Relaxed structures from a DFT study of Mn substituting for Al at the Σ3 (111)[1-10] symmetric tilt grain boundary in CsCl-type NiAl

They can include metastable forms and reference structures, such as a clean host or a free molecule. Learned potentials proposed many of the starting structures, and made any amorphous part.

A bicrystal and its third vector (Al63MnNi64, net moment 5.5 μB), relaxed in r2SCAN:
128
Lattice="8.0999 0 0 4.05 7.0148 0 0 0 27.1286" pbc="T T T"
Al 1.014 0.586 0
Al 5.064 0.586 0
Al 3.039 4.093 0
Al 7.089 4.093 0
Ni 5.064 2.924 1.182
Ni 9.114 2.924 1.182
Ni 7.089 6.431 1.182
Ni 11.139 6.431 1.182
Al 3.039 1.755 1.758
Al 7.089 1.755 1.758
Al 5.064 5.263 1.758
Al 9.114 5.262 1.756
Ni 1.015 0.586 2.582
Ni 5.064 0.586 2.581
Ni 3.039 4.094 2.581
Ni 7.089 4.094 2.581
Al 5.066 2.925 3.524
Al 9.116 2.925 3.523
Al 7.091 6.433 3.523
Al 11.141 6.433 3.523
Ni 3.042 1.757 4.29
Ni 7.092 1.757 4.29
Ni 5.067 5.264 4.29
Ni 9.117 5.264 4.286
Al 1.017 0.588 5.114
Al 5.067 0.588 5.112
Al 3.042 4.095 5.112
Al 7.092 4.095 5.113
Ni 5.068 2.926 5.975
Ni 9.118 2.926 5.974
Ni 7.092 6.434 5.974
Ni 11.144 6.434 5.974
Al 3.042 1.757 6.782
Al 7.093 1.757 6.782
Al 5.068 5.265 6.782
Al 9.118 5.265 6.778
Ni 1.017 0.588 7.591
Ni 5.067 0.586 7.584
Ni 3.041 4.095 7.584
Ni 7.093 4.096 7.584
Al 5.068 2.927 8.443
Al 9.118 2.926 8.447
Al 7.093 6.434 8.447
Al 11.144 6.434 8.447
Ni 3.042 1.757 9.281
Ni 7.096 1.757 9.28
Ni 5.069 5.267 9.281
Ni 9.119 5.265 9.271
Al 1.019 0.589 10.043
Al 5.07 0.588 10.035
Al 3.044 4.097 10.036
Al 7.095 4.097 10.036
Ni 5.071 2.928 10.947
Ni 9.121 2.923 10.974
Ni 7.092 6.439 10.974
Ni 11.151 6.439 10.974
Al 3.06 1.767 11.828
Al 7.083 1.767 11.828
Al 5.071 5.251 11.828
Al 9.122 5.267 11.791
Ni 1.022 0.591 12.379
Ni 5.072 0.567 12.377
Ni 3.027 4.109 12.378
Ni 7.117 4.109 12.377
Mn 5.072 2.929 13.564
Al 9.121 2.927 13.564
Al 7.095 6.436 13.564
Al 11.147 6.436 13.564
Ni 1.022 0.59 14.749
Ni 5.072 0.567 14.751
Ni 3.027 4.109 14.751
Ni 7.117 4.109 14.751
Al 3.06 1.767 15.3
Al 7.083 1.767 15.301
Al 5.072 5.251 15.301
Al 9.122 5.267 15.337
Ni 5.071 2.928 16.181
Ni 9.121 2.923 16.154
Ni 7.092 6.438 16.154
Ni 11.151 6.438 16.154
Al 1.019 0.589 17.086
Al 5.07 0.588 17.093
Al 3.044 4.097 17.093
Al 7.095 4.097 17.093
Ni 3.042 1.757 17.848
Ni 7.096 1.757 17.848
Ni 5.069 5.267 17.848
Ni 9.119 5.265 17.858
Al 5.068 2.927 18.686
Al 9.118 2.926 18.682
Al 7.093 6.434 18.682
Al 11.144 6.434 18.682
Ni 1.017 0.588 19.538
Ni 5.067 0.586 19.545
Ni 3.041 4.095 19.545
Ni 7.093 4.096 19.545
Al 3.042 1.757 20.346
Al 7.093 1.757 20.346
Al 5.068 5.265 20.346
Al 9.118 5.265 20.35
Ni 5.068 2.926 21.153
Ni 9.118 2.926 21.155
Ni 7.092 6.434 21.155
Ni 11.144 6.434 21.155
Al 1.017 0.588 22.014
Al 5.067 0.588 22.016
Al 3.042 4.095 22.016
Al 7.092 4.095 22.016
Ni 3.042 1.757 22.838
Ni 7.092 1.757 22.838
Ni 5.067 5.264 22.838
Ni 9.117 5.264 22.842
Al 5.066 2.925 23.604
Al 9.116 2.925 23.605
Al 7.091 6.433 23.605
Al 11.141 6.433 23.605
Ni 1.015 0.586 24.547
Ni 5.064 0.586 24.547
Ni 3.04 4.094 24.547
Ni 7.09 4.094 24.547
Al 3.039 1.755 25.371
Al 7.089 1.755 25.371
Al 5.064 5.263 25.371
Al 9.114 5.262 25.372
Ni 5.064 2.924 25.946
Ni 9.114 2.924 25.947
Ni 7.089 6.431 25.947
Ni 11.139 6.431 25.947

A bicrystal and its third vector (Al31MnNi32, net moment 5.4 μB), relaxed in r2SCAN:
64
Lattice="4.05 0 -0.0001 0 7.0148 0.0006 -0.0004 0.0023 27.1309" pbc="T T T"
Al 1.014 0.588 0
Al 3.038 4.094 0
Ni 1.013 2.926 1.183
Ni 3.039 6.434 1.183
Al 3.039 1.757 1.757
Al 1.014 5.265 1.755
Ni 1.014 0.589 2.582
Ni 3.039 4.096 2.581
Al 1.015 2.927 3.524
Al 3.04 6.434 3.523
Ni 3.04 1.757 4.289
Ni 1.016 5.265 4.286
Al 1.016 0.588 5.115
Al 3.041 4.096 5.113
Ni 1.017 2.927 5.973
Ni 3.041 6.435 5.972
Al 3.041 1.758 6.783
Al 1.017 5.266 6.779
Ni 1.016 0.588 7.59
Ni 3.042 4.098 7.582
Al 1.017 2.928 8.44
Al 3.042 6.436 8.444
Ni 3.042 1.757 9.287
Ni 1.017 5.269 9.278
Al 1.017 0.59 10.042
Al 3.043 4.098 10.033
Ni 1.019 2.925 10.94
Ni 3.043 6.44 10.968
Al 1.018 5.253 11.816
Al 3.044 1.776 11.851
Ni 1.018 0.57 12.377
Ni 3.044 4.123 12.374
Mn 1.018 2.931 13.566
Al 3.043 6.44 13.566
Ni 1.017 0.568 14.757
Ni 3.043 4.12 14.758
Al 3.042 1.774 15.282
Al 1.017 5.251 15.315
Ni 1.017 2.923 16.192
Ni 3.041 6.437 16.165
Al 1.016 0.59 17.091
Al 3.041 4.097 17.099
Ni 3.04 1.757 17.846
Ni 1.016 5.269 17.851
Al 1.015 2.928 18.692
Al 3.041 6.437 18.688
Ni 1.016 0.59 19.543
Ni 3.04 4.099 19.55
Al 3.041 1.759 20.349
Al 1.016 5.267 20.352
Ni 1.015 2.928 21.159
Ni 3.042 6.435 21.159
Al 1.015 0.59 22.016
Al 3.039 4.098 22.019
Ni 3.039 1.759 22.842
Ni 1.014 5.266 22.846
Al 1.013 2.929 23.607
Al 3.039 6.436 23.608
Ni 1.013 0.591 24.548
Ni 3.037 4.099 24.55
Al 3.038 1.76 25.375
Al 1.012 5.268 25.377
Ni 1.012 2.929 25.947
Ni 3.037 6.436 25.949

A bicrystal and its third vector (Al15MnNi16, net moment 4.8 μB), relaxed in r2SCAN:
32
Lattice="4.05 0 0.0005 2.025 3.5074 0.0002 0.0035 -0.0002 27.163" pbc="T T T"
Al 1.015 0.59 0
Ni 5.064 2.928 1.184
Al 3.04 1.759 1.76
Ni 1.015 0.59 2.585
Al 5.066 2.927 3.526
Ni 3.042 1.758 4.292
Al 1.017 0.589 5.117
Ni 5.068 2.927 5.976
Al 3.043 1.757 6.788
Ni 1.017 0.588 7.593
Al 5.068 2.926 8.447
Ni 3.044 1.756 9.297
Al 1.02 0.587 10.047
Ni 5.071 2.926 10.941
Al 3.046 1.757 11.871
Ni 1.021 0.588 12.381
Mn 5.07 2.927 13.583
Ni 1.022 0.591 14.785
Al 3.047 1.76 15.294
Ni 5.072 2.929 16.225
Al 1.022 0.591 17.118
Ni 3.047 1.76 17.869
Al 5.073 2.93 18.719
Ni 1.025 0.592 19.572
Al 3.049 1.761 20.377
Ni 5.075 2.93 21.189
Al 1.024 0.591 22.047
Ni 3.049 1.76 22.873
Al 5.074 2.929 23.638
Ni 1.023 0.59 24.578
Al 3.048 1.759 25.404
Ni 5.073 2.928 25.979
